Relaxed structures from a DFT study of interstitial W inside the layer in free-standing monolayer WSSe (Janus 2H)

They can include metastable forms and reference structures, such as a clean host or a free molecule. Learned potentials proposed many of the starting structures, and made any amorphous part.

A slab (S36Se36W37, charge -1, net moment 3 μB), relaxed in r2SCAN+rVV10:
109
Lattice="19.4011 0 0 -9.7005 16.8018 0 0 0 19" pbc="T T F"
Se 7.918 16.318 7.473
Se 10.095 12.696 7.556
Se 0.006 2.035 7.747
Se 3.227 1.869 7.832
Se -6.306 12.977 7.822
Se -3.173 13.04 7.846
Se -8.171 15.768 7.8
Se -4.857 15.859 7.82
Se 6.468 1.89 7.877
Se 9.69 1.896 7.911
Se 12.904 1.896 7.926
Se 16.089 1.991 7.878
Se -1.627 4.725 7.881
Se 1.638 4.714 7.878
Se 4.87 4.699 7.91
Se 14.532 4.69 7.933
Se -3.214 7.456 7.91
Se 0.024 7.477 7.892
Se 3.265 7.488 7.93
Se 11.416 10.123 7.941
Se -4.785 10.203 7.889
Se -1.58 10.244 7.877
Se 1.643 10.265 7.912
Se 0.022 13.06 7.862
Se 3.258 13.056 7.94
Se -1.613 15.882 7.858
Se 1.606 15.887 7.894
Se 4.796 15.852 7.911
Se 8.084 4.703 7.954
Se 11.299 4.692 7.963
Se 12.955 7.424 7.957
Se 6.503 7.517 8.002
Se 9.675 7.493 8.009
Se 4.875 10.291 7.98
Se 8.073 10.342 8.122
Se 6.639 13.156 8.263
W 8.868 14.422 8.672
W -0.093 0.186 9.385
W 16.111 0.065 9.511
W -1.602 2.845 9.542
W 1.604 2.813 9.536
W -7.938 13.795 9.507
W -4.782 13.986 9.535
W -6.508 16.773 9.494
W -3.255 16.798 9.542
W 9.678 0.01 9.584
W 12.907 0.023 9.611
W 4.83 2.794 9.564
W 8.066 2.803 9.61
W 11.295 2.809 9.633
W 14.525 2.835 9.628
W -3.225 5.607 9.617
W 0.007 5.613 9.585
W 3.236 5.602 9.604
W -4.801 8.374 9.626
W -1.591 8.394 9.596
W 1.617 8.397 9.611
W -6.357 11.14 9.595
W -3.184 11.181 9.571
W 0.005 11.2 9.582
W -1.597 14.002 9.55
W 1.587 14.005 9.584
W 6.458 5.607 9.653
W 9.693 5.607 9.677
W 12.947 5.585 9.662
W 11.372 8.337 9.684
W 4.834 8.405 9.674
W 8.095 8.425 9.738
W 3.208 11.182 9.655
W 9.94 11.161 9.696
W 4.752 14.04 9.709
W 6.3 11.185 9.832
W 8.135 13.195 10.605
S 8.1 15.712 10.794
S -8.188 15.829 10.904
S 3.198 1.813 11.049
S -4.896 15.87 11.044
S 6.428 1.842 11.097
S -0.008 1.877 11.076
S 9.669 1.855 11.14
S 16.192 1.876 11.088
S 1.613 4.646 11.104
S 4.824 4.632 11.137
S -1.596 4.666 11.119
S 0.008 7.457 11.135
S -4.757 10.247 11.14
S -1.591 10.265 11.119
S 1.571 10.256 11.148
S -6.304 13.034 11.106
S -3.188 13.067 11.082
S -0.022 13.074 11.105
S -1.65 15.867 11.086
S 1.58 15.874 11.119
S 4.848 15.944 11.138
S 12.913 1.875 11.155
S 8.061 4.645 11.175
S 11.314 4.654 11.188
S 14.579 4.667 11.177
S 3.202 7.438 11.159
S 13.006 7.432 11.195
S -3.185 7.461 11.151
S 6.449 7.459 11.215
S 9.72 7.457 11.233
S 11.495 10.172 11.203
S 8.147 10.367 11.238
S 3.103 13.073 11.169
S 4.71 10.189 11.281
S 10.227 12.847 11.455
S 6.005 12.966 11.527

A slab (S36Se36W37, charge -2), relaxed in r2SCAN+rVV10:
109
Lattice="19.4011 0 0 -9.7005 16.8018 0 0 0 19" pbc="T T F"
Se 8.084 16.162 7.457
Se 0.035 1.927 7.728
Se 16.133 1.927 7.728
Se -1.616 4.694 7.732
Se -1.616 10.257 7.742
Se -3.231 13.062 7.743
Se -0.002 13.062 7.743
Se 3.245 1.869 7.773
Se 6.473 1.889 7.786
Se 9.695 1.889 7.786
Se 12.923 1.869 7.773
Se 1.636 4.686 7.762
Se 4.875 4.694 7.815
Se 8.084 4.707 7.843
Se 11.293 4.694 7.815
Se 14.532 4.686 7.762
Se -3.241 7.469 7.754
Se 0.008 7.469 7.754
Se 3.254 7.468 7.82
Se 12.914 7.468 7.82
Se -4.855 10.257 7.786
Se 1.622 10.257 7.786
Se -6.472 13.05 7.847
Se 3.239 13.05 7.847
Se -8.071 15.805 7.8
Se 4.838 15.805 7.8
Se -4.856 15.874 7.77
Se -1.616 15.885 7.756
Se 1.623 15.874 7.77
Se 6.505 7.522 7.917
Se 9.663 7.522 7.917
Se 4.846 10.246 7.879
Se 11.322 10.246 7.879
Se 6.405 12.974 7.962
Se 9.763 12.974 7.962
Se 8.084 10.368 8.112
W 8.084 14.344 9.192
W -0.033 0.053 9.393
W 16.201 0.053 9.393
W -1.616 2.833 9.417
W -3.229 5.603 9.449
W -0.004 5.603 9.449
W -1.616 8.393 9.447
W -1.616 14.001 9.439
W 3.231 0.006 9.472
W 6.469 0.005 9.464
W 9.699 0.005 9.464
W 12.937 0.006 9.472
W 1.625 2.826 9.457
W 4.85 2.803 9.486
W 8.084 2.807 9.499
W 11.318 2.804 9.486
W 14.543 2.827 9.457
W 3.219 5.59 9.496
W 12.949 5.59 9.496
W -4.823 8.386 9.483
W 1.59 8.386 9.483
W -6.406 11.154 9.546
W -3.21 11.192 9.452
W -0.023 11.192 9.452
W 3.173 11.154 9.547
W -4.801 14.002 9.468
W 1.568 14.002 9.469
W 6.463 5.605 9.554
W 9.705 5.605 9.554
W 4.806 8.378 9.581
W 11.362 8.379 9.581
W -8.025 13.961 9.606
W 4.792 13.961 9.606
W 8.084 8.421 9.674
W 6.235 11.118 9.789
W 9.934 11.118 9.789
W 8.084 12.872 10.94
S 8.084 15.926 10.942
S -0.011 1.892 10.953
S 3.223 1.87 10.998
S 6.464 1.857 11.01
S 9.704 1.857 11.01
S 12.945 1.87 10.998
S 16.179 1.892 10.953
S 4.825 4.647 11.039
S 11.343 4.647 11.039
S -1.616 4.668 10.974
S 1.589 4.664 11.002
S 14.579 4.664 11.002
S 3.16 7.42 11.048
S 13.008 7.42 11.048
S -3.205 7.451 10.993
S -0.028 7.451 10.994
S -4.759 10.24 11.027
S 1.526 10.24 11.027
S -1.616 10.253 10.983
S -6.312 13.056 11.042
S -3.193 13.061 10.984
S -0.039 13.061 10.984
S 3.079 13.056 11.043
S -8.123 15.921 10.985
S -4.843 15.876 10.994
S -1.616 15.862 10.981
S 1.61 15.876 10.994
S 4.89 15.921 10.985
S 8.084 4.647 11.063
S 6.428 7.438 11.128
S 9.74 7.438 11.128
S 4.624 10.129 11.202
S 11.544 10.129 11.202
S 8.084 10.294 11.242
S 5.851 12.827 11.543
S 10.318 12.826 11.543

A slab (S36Se36W37), relaxed in r2SCAN+rVV10:
109
Lattice="19.4011 0 0 -9.7005 16.8018 0 0 0 19" pbc="T T F"
Se 8.084 15.482 6.754
Se -0.039 1.817 8.842
Se 16.207 1.817 8.842
W 8.085 16.568 8.771
Se 3.239 1.839 8.908
Se 12.929 1.839 8.909
Se 6.468 1.861 8.894
Se 9.701 1.861 8.894
Se 1.622 4.629 8.88
Se 14.547 4.629 8.88
Se -1.616 4.653 8.87
Se 4.855 4.659 8.873
Se 8.084 4.667 8.872
Se 11.314 4.659 8.873
Se -3.237 7.454 8.861
Se 0.004 7.454 8.861
Se 3.241 7.469 8.861
Se 6.471 7.482 8.86
Se 9.698 7.482 8.86
Se 12.928 7.469 8.861
Se -4.853 10.27 8.869
Se -1.616 10.264 8.87
Se 1.62 10.27 8.869
Se 4.864 10.303 8.868
Se 8.084 10.313 8.862
Se 11.305 10.303 8.868
Se -6.471 13.08 8.897
Se -3.234 13.07 8.889
Se 0.002 13.07 8.889
Se 3.239 13.08 8.898
Se 6.499 13.165 8.892
Se 9.67 13.165 8.891
Se -4.86 15.868 8.913
Se -1.616 15.867 8.897
Se 1.627 15.868 8.913
Se -8.095 15.864 8.956
Se 4.863 15.864 8.956
W 6.472 -0.002 10.598
W 9.697 -0.002 10.598
W 1.612 2.766 10.6
W 4.853 2.803 10.589
W 8.084 2.808 10.584
W 11.316 2.803 10.589
W 14.557 2.766 10.6
W 17.785 2.793 10.59
W 0.003 5.585 10.561
W 3.239 5.6 10.563
W 6.47 5.612 10.563
W 9.699 5.612 10.563
W 12.93 5.6 10.563
W 16.166 5.585 10.561
W -1.616 8.387 10.558
W 1.62 8.394 10.558
W 4.857 8.417 10.556
W 8.084 8.426 10.554
W 11.312 8.417 10.556
W 14.549 8.394 10.559
W -6.467 11.201 10.574
W -3.232 11.191 10.573
W 0 11.191 10.573
W 3.234 11.201 10.574
W 6.481 11.243 10.568
W 9.687 11.243 10.568
W -8.08 13.996 10.617
W -4.844 13.993 10.599
W -1.616 13.994 10.59
W 1.612 13.993 10.6
W 4.847 13.996 10.617
W 8.084 14.186 10.565
W -6.458 16.797 10.635
W 3.225 16.797 10.635
W 0.053 0.006 10.742
W 16.115 0.006 10.742
S 3.239 1.883 12.138
S 6.472 1.876 12.119
S 9.697 1.876 12.119
S 12.929 1.883 12.138
S -1.616 4.673 12.095
S 1.629 4.661 12.097
S 4.856 4.685 12.1
S 8.084 4.687 12.099
S 11.313 4.685 12.101
S 14.54 4.661 12.097
S -3.237 7.456 12.086
S 0.004 7.456 12.086
S 3.243 7.473 12.086
S 6.472 7.487 12.085
S 9.697 7.487 12.085
S 12.926 7.473 12.086
S -1.616 10.247 12.097
S -4.851 10.252 12.097
S 1.618 10.252 12.097
S 4.866 10.283 12.092
S 8.084 10.292 12.09
S 11.302 10.283 12.092
S -6.456 13.043 12.126
S -3.227 13.047 12.118
S -0.006 13.047 12.118
S 3.224 13.043 12.126
S 6.514 13.113 12.097
S 9.654 13.113 12.097
S -4.826 15.857 12.138
S -1.616 15.861 12.125
S 1.594 15.857 12.139
S -0.004 1.921 12.173
S 16.173 1.921 12.173
S -8.017 15.808 12.212
S 4.784 15.808 12.212
S 8.084 15.912 12.246

A slab (S36Se36W37), relaxed in HSE06:
109
Lattice="19.3317 0 0 -9.6658 16.7417 0 0 0 19" pbc="T T F"
Se 8.052 15.431 6.756
W 8.054 16.506 8.771
Se -0.037 1.814 8.856
Se 3.231 1.832 8.925
Se 12.88 1.832 8.925
Se 16.147 1.815 8.856
Se 6.446 1.854 8.912
Se 9.665 1.854 8.912
Se -1.61 4.637 8.887
Se 1.617 4.613 8.897
Se 4.838 4.642 8.891
Se 8.055 4.65 8.891
Se 11.273 4.643 8.891
Se 14.494 4.614 8.897
Se -3.225 7.428 8.88
Se 0.004 7.428 8.88
Se 3.229 7.442 8.879
Se 12.882 7.442 8.88
Se 6.447 7.454 8.878
Se 9.664 7.454 8.878
Se -4.835 10.233 8.889
Se -1.61 10.227 8.889
Se 1.614 10.233 8.888
Se 4.846 10.265 8.886
Se 8.056 10.273 8.877
Se 11.265 10.265 8.886
Se -6.446 13.032 8.915
Se -3.222 13.023 8.908
Se 0.002 13.023 8.908
Se 3.225 13.032 8.914
Se 6.473 13.115 8.904
Se 9.638 13.116 8.905
Se -4.84 15.81 8.931
Se -1.61 15.809 8.916
Se 1.62 15.811 8.931
Se -8.062 15.807 8.971
Se 4.842 15.808 8.971
W 1.607 2.755 10.61
W 4.836 2.793 10.602
W 8.055 2.798 10.598
W 11.275 2.793 10.602
W 14.503 2.756 10.611
W 17.721 2.781 10.599
W 0.003 5.564 10.574
W 3.227 5.579 10.576
W 6.447 5.592 10.578
W 9.664 5.592 10.578
W 12.883 5.58 10.576
W 16.108 5.565 10.574
W -1.61 8.357 10.573
W 1.614 8.364 10.573
W 4.839 8.387 10.57
W 8.055 8.395 10.567
W 11.271 8.387 10.57
W 14.497 8.364 10.573
W -6.444 11.161 10.587
W -3.221 11.151 10.588
W 0 11.151 10.588
W 3.223 11.161 10.587
W 6.46 11.202 10.578
W 9.651 11.202 10.578
W -8.05 13.946 10.627
W -4.827 13.943 10.613
W -1.61 13.944 10.605
W 1.607 13.943 10.613
W 4.83 13.946 10.626
W 8.056 14.133 10.571
W -6.432 16.738 10.647
W -3.217 16.74 10.613
W -0.004 16.74 10.612
W 3.212 16.738 10.647
W 0.053 0.009 10.747
W 16.057 0.01 10.748
S 3.228 1.877 12.146
S 6.449 1.87 12.13
S 9.662 1.87 12.13
S 12.883 1.877 12.146
S 1.622 4.642 12.105
S 14.488 4.643 12.105
S -1.61 4.654 12.103
S 4.838 4.668 12.111
S 8.055 4.67 12.11
S 11.273 4.668 12.111
S -3.225 7.428 12.097
S 0.004 7.428 12.096
S 3.231 7.445 12.096
S 12.879 7.446 12.097
S 6.449 7.461 12.095
S 9.662 7.461 12.095
S -4.834 10.215 12.107
S -1.61 10.21 12.108
S 1.614 10.215 12.107
S 4.851 10.247 12.1
S 11.26 10.247 12.1
S 8.055 10.255 12.098
S -6.435 12.997 12.135
S -3.215 13 12.129
S -0.005 13.001 12.129
S 3.214 12.997 12.135
S 6.494 13.068 12.101
S 9.617 13.068 12.101
S -4.809 15.8 12.149
S -1.61 15.804 12.137
S 1.589 15.8 12.149
S -0.003 1.915 12.179
S 16.114 1.916 12.18
S -7.99 15.752 12.217
S 4.769 15.752 12.217
S 8.056 15.855 12.244

A slab (S36Se36W37, charge +2), relaxed in HSE06:
109
Lattice="19.3317 0 0 -9.6658 16.7417 0 0 0 19" pbc="T T F"
Se 6.451 1.864 7.849
Se 9.666 1.866 7.835
Se 12.882 1.864 7.849
Se 0 2.085 7.758
Se 8.06 4.647 7.835
Se 11.272 4.647 7.835
Se -1.635 4.715 7.84
Se 1.636 4.715 7.84
Se 4.845 4.655 7.838
Se 14.487 4.655 7.838
Se -3.218 7.443 7.823
Se 3.218 7.442 7.823
Se 6.446 7.428 7.837
Se 9.666 7.433 7.848
Se 12.886 7.428 7.837
Se 0 7.455 7.822
Se -4.788 10.177 7.839
Se -1.597 10.223 7.822
Se 1.598 10.223 7.822
Se 4.788 10.177 7.839
Se -6.247 12.908 7.754
Se 6.248 12.908 7.754
Se -3.152 13.01 7.839
Se 0 13.017 7.823
Se 3.153 13.01 7.839
Se -1.601 15.82 7.838
Se 1.601 15.82 7.838
Se 3.229 1.875 7.879
Se 16.103 1.875 7.879
Se 8.045 10.218 7.878
Se 11.287 10.218 7.878
Se -4.817 15.81 7.878
Se 4.817 15.81 7.878
Se 9.666 12.997 7.957
Se -8.033 15.825 7.959
Se 8.033 15.824 7.959
W 6.469 0 9.549
W 9.666 0.01 9.536
W 12.863 0.001 9.549
W 4.846 2.812 9.549
W 8.063 2.795 9.536
W 11.269 2.795 9.536
W 14.486 2.811 9.549
W -3.241 5.613 9.536
W 0 5.623 9.534
W 3.241 5.613 9.536
W 6.453 5.576 9.536
W 9.666 5.571 9.536
W 12.88 5.576 9.536
W -4.814 8.338 9.536
W 4.815 8.338 9.536
W 8.043 8.349 9.548
W 11.289 8.349 9.548
W -1.606 8.373 9.524
W 1.607 8.373 9.524
W -3.185 11.14 9.532
W 3.185 11.14 9.533
W 0 11.156 9.524
W -1.573 13.952 9.536
W 1.574 13.952 9.536
W 3.288 0.038 9.598
W 16.045 0.038 9.598
W 0 0.552 9.614
W -1.619 2.89 9.563
W 1.62 2.89 9.563
W -6.361 11.104 9.561
W 6.362 11.104 9.561
W 9.666 11.086 9.596
W -7.576 13.675 9.61
W 7.576 13.675 9.61
W -4.742 13.909 9.561
W 4.742 13.909 9.561
W 9.666 14.881 9.648
S 3.248 1.911 11.09
S 6.463 1.871 11.069
S 9.666 1.866 11.066
S 12.869 1.871 11.069
S 16.084 1.911 11.089
S 8.061 4.648 11.066
S 11.272 4.648 11.066
S -1.634 4.744 11.078
S 1.634 4.744 11.078
S 4.846 4.669 11.071
S 14.486 4.669 11.071
S -3.209 7.449 11.068
S 3.209 7.449 11.068
S 6.435 7.421 11.07
S 9.666 7.42 11.068
S 12.897 7.421 11.07
S 0 7.466 11.062
S -4.764 10.165 11.077
S -1.589 10.219 11.062
S 1.59 10.219 11.062
S 4.764 10.165 11.077
S 8.024 10.183 11.088
S 11.309 10.183 11.088
S -3.13 12.994 11.077
S 0 13.006 11.068
S 3.13 12.994 11.077
S 9.666 12.967 11.139
S -8.008 15.837 11.139
S -4.775 15.807 11.089
S -1.588 15.813 11.071
S 1.589 15.814 11.07
S 4.775 15.808 11.088
S 8.009 15.838 11.139
S 0 2.167 11.246
S -6.178 12.868 11.243
S 6.178 12.868 11.244

A slab (S36Se36W37, charge +1, net moment 1 μB), relaxed in HSE06:
109
Lattice="19.3317 0 0 -9.6658 16.7417 0 0 0 19" pbc="T T F"
Se 0 2.155 7.694
Se -1.651 4.738 7.844
Se 1.651 4.737 7.845
Se 0 7.467 7.844
Se -6.262 12.908 7.85
Se 3.241 1.853 7.915
Se 6.453 1.854 7.899
Se 9.666 1.86 7.886
Se 12.879 1.854 7.899
Se 16.09 1.854 7.914
Se 4.854 4.65 7.875
Se 8.063 4.644 7.884
Se 11.269 4.644 7.884
Se 14.478 4.65 7.875
Se 6.455 7.432 7.887
Se 9.666 7.437 7.905
Se 12.877 7.432 7.886
Se -3.227 7.453 7.853
Se 3.228 7.453 7.854
Se -4.796 10.183 7.89
Se -1.6 10.229 7.86
Se 1.601 10.229 7.86
Se 4.797 10.183 7.89
Se 6.263 12.908 7.85
Se -3.158 13.008 7.891
Se 0 13.018 7.871
Se 3.159 13.008 7.891
Se -4.822 15.796 7.947
Se -1.603 15.815 7.89
Se 1.603 15.815 7.89
Se 4.822 15.796 7.946
Se 8.058 10.233 7.951
Se 11.274 10.233 7.951
Se 9.666 13.045 8.094
Se -8.023 15.791 8.053
Se 8.024 15.791 8.052
W -0.002 0.633 9.539
W 0 5.625 9.541
W 9.666 0.003 9.586
W 4.843 2.806 9.589
W 8.062 2.791 9.585
W 11.27 2.791 9.585
W 14.488 2.807 9.588
W -1.638 2.913 9.555
W 1.637 2.912 9.556
W -3.243 5.621 9.56
W 3.243 5.621 9.56
W 6.453 5.574 9.579
W 9.666 5.569 9.586
W 12.879 5.574 9.578
W -4.814 8.338 9.578
W 4.814 8.338 9.578
W 8.044 8.35 9.606
W 11.287 8.35 9.606
W -1.607 8.373 9.552
W 1.607 8.374 9.552
W -6.358 11.09 9.627
W -3.181 11.135 9.58
W 3.182 11.135 9.58
W 6.359 11.09 9.628
W 0 11.151 9.564
W -4.732 13.891 9.626
W -1.573 13.946 9.586
W 1.574 13.946 9.586
W 4.733 13.892 9.626
W -3.194 16.736 9.603
W 3.194 16.736 9.603
W 3.285 0.029 9.668
W 16.047 0.03 9.667
W 9.666 11.097 9.686
W -7.591 13.689 9.719
W 7.592 13.69 9.719
W 9.667 14.963 9.797
S 3.229 1.922 11.125
S 6.457 1.87 11.116
S 9.666 1.863 11.114
S 12.874 1.87 11.115
S 16.102 1.923 11.125
S 8.057 4.645 11.113
S 11.275 4.645 11.112
S -1.632 4.747 11.087
S 1.632 4.747 11.087
S 4.838 4.669 11.104
S 14.494 4.67 11.103
S -3.203 7.445 11.1
S 3.203 7.445 11.1
S 6.429 7.415 11.116
S 9.666 7.414 11.123
S 12.903 7.415 11.116
S 0 7.456 11.082
S -4.752 10.152 11.129
S -1.585 10.208 11.101
S 1.585 10.208 11.101
S 4.752 10.152 11.129
S -3.118 12.982 11.133
S 0 12.996 11.115
S 3.119 12.982 11.133
S -4.763 15.799 11.149
S -1.585 15.807 11.122
S 1.586 15.807 11.122
S 4.764 15.799 11.148
S -0.001 2.173 11.211
S 8.019 10.173 11.16
S 11.313 10.173 11.16
S 9.666 12.968 11.243
S -6.158 12.832 11.305
S 6.159 12.833 11.306
S -7.881 15.66 11.252
S 7.884 15.664 11.251

A slab (S36Se36W37, charge -1, net moment 1 μB), relaxed in HSE06:
109
Lattice="19.3317 0 0 -9.6658 16.7417 0 0 0 19" pbc="T T F"
Se 8.055 16.086 7.491
Se -3.208 13.009 7.745
Se -0.014 13.009 7.745
Se 0.033 1.889 7.782
Se 3.238 1.879 7.802
Se 6.453 1.902 7.809
Se 9.657 1.902 7.809
Se 12.872 1.879 7.802
Se 16.077 1.889 7.783
Se -1.611 4.646 7.788
Se 1.627 4.655 7.811
Se 14.483 4.655 7.811
Se -3.227 7.419 7.794
Se 0.005 7.419 7.794
Se -4.827 10.204 7.799
Se -1.611 10.201 7.761
Se 1.605 10.204 7.799
Se -6.412 12.997 7.832
Se 3.19 12.998 7.832
Se -8.02 15.767 7.797
Se -4.824 15.831 7.773
Se -1.611 15.839 7.764
Se 1.603 15.831 7.774
Se 4.799 15.767 7.798
Se 4.86 4.691 7.854
Se 8.055 4.71 7.878
Se 11.25 4.691 7.854
Se 3.24 7.435 7.855
Se 12.87 7.435 7.855
Se 4.824 10.209 7.903
Se 11.285 10.209 7.903
Se 6.316 12.923 7.876
Se 9.794 12.923 7.875
Se 6.49 7.515 7.952
Se 9.62 7.515 7.952
Se 8.055 10.372 8.135
W 8.056 14.17 9.091
W -1.611 13.955 9.44
W 6.456 16.727 9.417
W 9.655 16.727 9.417
W 3.235 0.01 9.48
W 6.451 0.015 9.471
W 9.658 0.015 9.471
W 12.875 0.01 9.48
W 1.622 2.795 9.498
W 4.839 2.801 9.514
W 8.055 2.809 9.524
W 11.271 2.801 9.514
W 14.488 2.795 9.498
W 17.721 2.784 9.468
W -0.006 5.565 9.493
W 3.209 5.57 9.534
W 12.901 5.57 9.535
W 16.116 5.565 9.494
W -4.804 8.353 9.509
W -1.611 8.353 9.476
W 1.582 8.353 9.509
W -6.369 11.123 9.543
W -3.196 11.15 9.459
W -0.026 11.15 9.459
W 3.147 11.123 9.543
W -4.771 13.957 9.46
W 1.549 13.957 9.46
W 6.443 5.605 9.588
W 9.666 5.605 9.588
W 4.791 8.356 9.604
W 11.318 8.356 9.604
W -7.965 13.929 9.569
W 4.743 13.928 9.57
W 8.055 8.428 9.697
W 6.205 11.152 9.78
W 9.904 11.153 9.78
S 8.055 15.672 10.913
S -0.008 1.823 10.98
S 16.118 1.823 10.98
S 3.225 1.854 11.023
S 6.446 1.851 11.028
S 9.664 1.851 11.028
S 12.885 1.854 11.024
S -1.611 4.623 11.016
S 1.587 4.632 11.039
S 14.523 4.632 11.039
S -3.195 7.42 11.022
S -0.027 7.42 11.022
S -4.741 10.211 11.035
S -1.611 10.219 10.993
S 1.519 10.211 11.035
W 8.054 12.914 11.024
S -6.277 13.024 11.026
S -3.179 13.018 10.98
S -0.043 13.018 10.981
S 3.055 13.024 11.026
S -8.059 15.843 10.994
S -4.812 15.817 10.994
S -1.611 15.807 10.983
S 1.59 15.817 10.994
S 4.837 15.843 10.994
S 4.815 4.638 11.069
S 8.055 4.641 11.091
S 11.295 4.638 11.07
S 3.152 7.404 11.074
S 12.958 7.404 11.074
S 6.412 7.442 11.153
S 9.698 7.442 11.153
S 4.614 10.129 11.187
S 11.495 10.129 11.187
S 8.055 10.36 11.249
S 5.796 12.825 11.509
S 10.313 12.825 11.508

A slab (S36Se36W37), relaxed in HSE06:
109
Lattice="19.3317 0 0 -9.6658 16.7417 0 0 0 19" pbc="T T F"
Se 8.055 16.036 7.529
Se -1.611 10.194 7.74
Se -3.202 13.008 7.717
Se -0.02 13.008 7.717
Se -4.816 15.84 7.746
Se -1.611 15.846 7.736
Se 1.594 15.84 7.746
Se 0.029 1.865 7.785
Se 3.24 1.887 7.787
Se 6.454 1.913 7.787
Se 9.656 1.913 7.788
Se 12.87 1.886 7.788
Se 16.081 1.865 7.785
Se -1.611 4.626 7.786
Se 1.625 4.647 7.803
Se 14.485 4.646 7.804
Se 4.861 4.698 7.838
Se 11.249 4.698 7.839
Se -3.226 7.408 7.781
Se 0.004 7.408 7.781
Se 3.239 7.434 7.837
Se 12.871 7.434 7.837
Se -4.822 10.199 7.774
Se 1.6 10.199 7.774
Se 6.276 12.932 7.803
Se 9.835 12.932 7.802
Se -6.391 13 7.796
Se 3.169 13 7.796
Se -8.011 15.781 7.773
Se 4.789 15.781 7.773
Se 8.055 4.72 7.86
Se 6.494 7.525 7.931
Se 9.616 7.525 7.932
Se 4.826 10.215 7.886
Se 11.284 10.214 7.887
Se 8.055 10.391 8.114
W 8.057 14.059 9.032
W 6.455 0.022 9.447
W 9.655 0.022 9.447
W -3.196 11.15 9.435
W -0.026 11.15 9.435
W -4.761 13.962 9.431
W -1.611 13.959 9.412
W 1.54 13.962 9.431
W 6.433 16.689 9.418
W 9.677 16.689 9.418
W 3.246 0.012 9.46
W 12.864 0.012 9.461
W 1.623 2.783 9.49
W 4.843 2.807 9.497
W 8.055 2.818 9.505
W 11.267 2.807 9.498
W 14.487 2.783 9.49
W 17.721 2.761 9.471
W -0.005 5.556 9.486
W 3.212 5.571 9.521
W 12.898 5.571 9.522
W 16.115 5.556 9.486
W -1.611 8.349 9.46
W -4.805 8.354 9.491
W 1.583 8.354 9.491
W -6.364 11.132 9.514
W 3.142 11.132 9.513
W -7.946 13.944 9.533
W 4.725 13.944 9.532
W 6.446 5.616 9.571
W 9.664 5.616 9.572
W 4.798 8.362 9.58
W 11.311 8.362 9.581
W 8.055 8.447 9.674
W 6.215 11.211 9.742
W 9.894 11.212 9.741
S 8.055 15.558 10.869
S -0.003 1.796 10.975
S 16.113 1.795 10.975
S 3.235 1.853 11.01
S 6.45 1.856 11.01
S 9.66 1.856 11.01
S 12.875 1.853 11.01
S -1.611 4.612 11.009
S 1.591 4.627 11.028
S 14.519 4.627 11.029
S -3.197 7.419 11.008
S -0.025 7.419 11.008
S -4.743 10.216 11.012
S -1.611 10.221 10.972
S 1.521 10.216 11.012
S -6.265 13.033 10.996
S -3.175 13.021 10.954
S -0.047 13.021 10.954
S 3.043 13.033 10.995
S -8.029 15.834 10.986
S -4.8 15.818 10.971
S -1.611 15.811 10.959
S 1.579 15.818 10.971
S 4.808 15.833 10.986
S 4.82 4.644 11.055
S 8.055 4.65 11.076
S 11.29 4.644 11.055
S 3.158 7.413 11.056
S 12.952 7.413 11.057
S 6.418 7.46 11.133
S 9.692 7.46 11.134
S 4.632 10.152 11.141
S 11.477 10.153 11.141
W 8.055 12.956 11.085
S 8.054 10.426 11.245
S 5.779 12.854 11.471
S 10.33 12.855 11.471

A slab (S36Se36W37, charge -2), relaxed in HSE06:
109
Lattice="19.3317 0 0 -9.6658 16.7417 0 0 0 19" pbc="T T F"
Se 8.055 16.117 7.463
Se 0.036 1.931 7.717
Se 16.073 1.93 7.717
Se -1.611 4.685 7.721
Se -3.23 7.448 7.745
Se 0.008 7.448 7.745
Se -1.611 10.226 7.738
Se -3.222 13.018 7.742
Se 0 13.019 7.742
Se 3.234 1.862 7.766
Se 6.45 1.881 7.78
Se 9.66 1.881 7.78
Se 12.876 1.861 7.767
Se 1.631 4.674 7.752
Se 4.858 4.676 7.807
Se 8.055 4.689 7.836
Se 11.252 4.676 7.807
Se 14.479 4.673 7.752
Se 3.242 7.444 7.813
Se 12.867 7.444 7.813
Se -4.839 10.225 7.782
Se 1.617 10.225 7.782
Se -8.044 15.745 7.803
Se 4.823 15.744 7.804
Se -4.84 15.816 7.769
Se -1.611 15.828 7.753
Se 1.619 15.816 7.769
Se 6.482 7.495 7.912
Se 9.628 7.495 7.912
Se 4.83 10.211 7.882
Se 11.28 10.211 7.882
Se -6.455 13.005 7.851
Se 3.233 13.006 7.851
Se 6.383 12.922 7.975
Se 9.728 12.921 7.973
Se 8.055 10.331 8.121
W 8.057 14.305 9.194
W -0.029 0.071 9.383
W 16.14 0.07 9.383
W -1.611 2.833 9.402
W 1.62 2.821 9.443
W 14.49 2.821 9.444
W -3.217 5.588 9.434
W -0.004 5.588 9.434
W -1.611 8.366 9.435
W -3.199 11.154 9.444
W -0.023 11.154 9.444
W -1.611 13.952 9.433
W 3.219 0.009 9.464
W 6.446 0.006 9.456
W 9.664 0.006 9.456
W 12.892 0.009 9.465
W 4.833 2.794 9.474
W 8.055 2.796 9.488
W 11.277 2.794 9.474
W 3.208 5.572 9.483
W 6.439 5.583 9.542
W 9.671 5.583 9.542
W 12.902 5.571 9.483
W -4.805 8.358 9.472
W 1.583 8.358 9.471
W -6.381 11.114 9.542
W 3.159 11.114 9.542
W -4.786 13.953 9.464
W 1.565 13.953 9.465
W 4.786 8.344 9.573
W 11.324 8.344 9.573
W -7.997 13.913 9.607
W 4.776 13.912 9.608
W 8.055 8.381 9.667
W 6.211 11.071 9.789
W 9.899 11.071 9.789
S -0.011 1.899 10.937
S 16.121 1.899 10.938
W 8.054 12.82 10.92
S 8.056 15.9 10.927
S 3.21 1.869 10.984
S 6.44 1.852 10.997
S 9.67 1.852 10.997
S 12.9 1.868 10.984
S 4.806 4.63 11.023
S 8.055 4.628 11.047
S 11.304 4.63 11.024
S -1.611 4.658 10.955
S 1.582 4.652 10.984
S 14.528 4.652 10.985
S -3.193 7.426 10.977
S -0.029 7.426 10.977
S 3.145 7.392 11.034
S 12.965 7.391 11.034
S -4.739 10.202 11.016
S -1.611 10.217 10.97
S 1.517 10.202 11.016
S -6.291 13.01 11.037
S -3.182 13.015 10.974
S -0.04 13.015 10.974
S 3.069 13.009 11.037
S -4.826 15.822 10.984
S -1.611 15.807 10.97
S 1.604 15.822 10.984
S -8.098 15.875 10.975
S 4.877 15.874 10.976
S 6.401 7.405 11.116
S 9.708 7.405 11.116
S 4.598 10.086 11.193
S 11.511 10.087 11.193
S 8.055 10.241 11.232
S 5.825 12.77 11.537
S 10.284 12.771 11.536
